Relaxed crystal structures

Dy2MgTiO6 (P21/c), relaxed in r2SCAN+rVV10:
{"group": "P2_1/c", "cell": {"a": 5.27, "b": 5.563, "c": 9.226, "beta": 124.56}, "sites": [["Dy", "4e", 0.2311, 0.066, 0.7485], ["Mg", "2a", 0, 0, 0], ["Ti", "2d", 0.5, 0, 0.5], ["O", "4e", 0.1452, 0.1891, 0.4451], ["O", "4e", 0.254, 0.7037, 0.4399], ["O", "4e", 0.3673, 0.0401, 0.256]]}

DyInO3 (P63cm), relaxed in r2SCAN+rVV10:
{"group": "P6_3cm", "cell": {"a": 6.267, "c": 12.233}, "sites": [["Dy", "2a", 0, 0, 0], ["Dy", "4b", "1/3", "2/3", 0.0366], ["In", "6c", 0.3334, 0, 0.2707], ["O", "2a", 0, 0, 0.3034], ["O", "4b", "1/3", "2/3", 0.2416], ["O", "6c", 0.3045, 0, 0.0994], ["O", "6c", 0.3639, 0, 0.4401]]}

Sr2DyTaO6 (P21/c), relaxed in r2SCAN+rVV10:
{"group": "P2_1/c", "cell": {"a": 5.793, "b": 5.868, "c": 10.045, "beta": 125.03}, "sites": [["Sr", "4e", 0.258, 0.0367, 0.7497], ["Dy", "2a", 0, 0, 0], ["Ta", "2d", 0.5, 0, 0.5], ["O", "4e", 0.1837, 0.0238, 0.2653], ["O", "4e", 0.2672, 0.6967, 0.0415], ["O", "4e", 0.3512, 0.225, 0.045]]}

Dy3GaO6 (Cmc21), relaxed in r2SCAN+rVV10:
{"group": "Cmc2_1", "cell": {"a": 8.807, "b": 11.039, "c": 5.392}, "sites": [["Dy", "4a", 0, 0.1024, 0], ["Dy", "8b", 0.1931, 0.3948, 0.0476], ["Ga", "4a", 0, 0.307, 0.5778], ["O", "4a", 0, 0.2836, 0.2412], ["O", "4a", 0, 0.4616, 0.7207], ["O", "8b", 0.1602, 0.0165, 0.2745], ["O", "8b", 0.1585, 0.2365, 0.7566]]}

DyInO3 (Pnma), relaxed in r2SCAN+rVV10:
{"group": "Pnma", "cell": {"a": 5.801, "b": 8.061, "c": 5.465}, "sites": [["Dy", "4c", 0.0651, 0.25, 0.4777], ["In", "4a", 0, 0, 0], ["O", "4c", 0.4318, 0.25, 0.6432], ["O", "8d", 0.1898, 0.5735, 0.6852]]}

LaDyIn2O6 (Pmn21), relaxed in r2SCAN+rVV10:
{"group": "Pmn2_1", "cell": {"a": 8.132, "b": 5.879, "c": 5.595}, "sites": [["Dy", "2a", 0, 0.8173, 0.48], ["La", "2a", 0, 0.3004, 0.0199], ["In", "4b", 0.7513, 0.7466, 0.0056], ["O", "2a", 0, 0.1873, 0.6209], ["O", "2a", 0, 0.701, 0.8625], ["O", "4b", 0.3192, 0.9592, 0.7125], ["O", "4b", 0.1838, 0.5665, 0.3287]]}
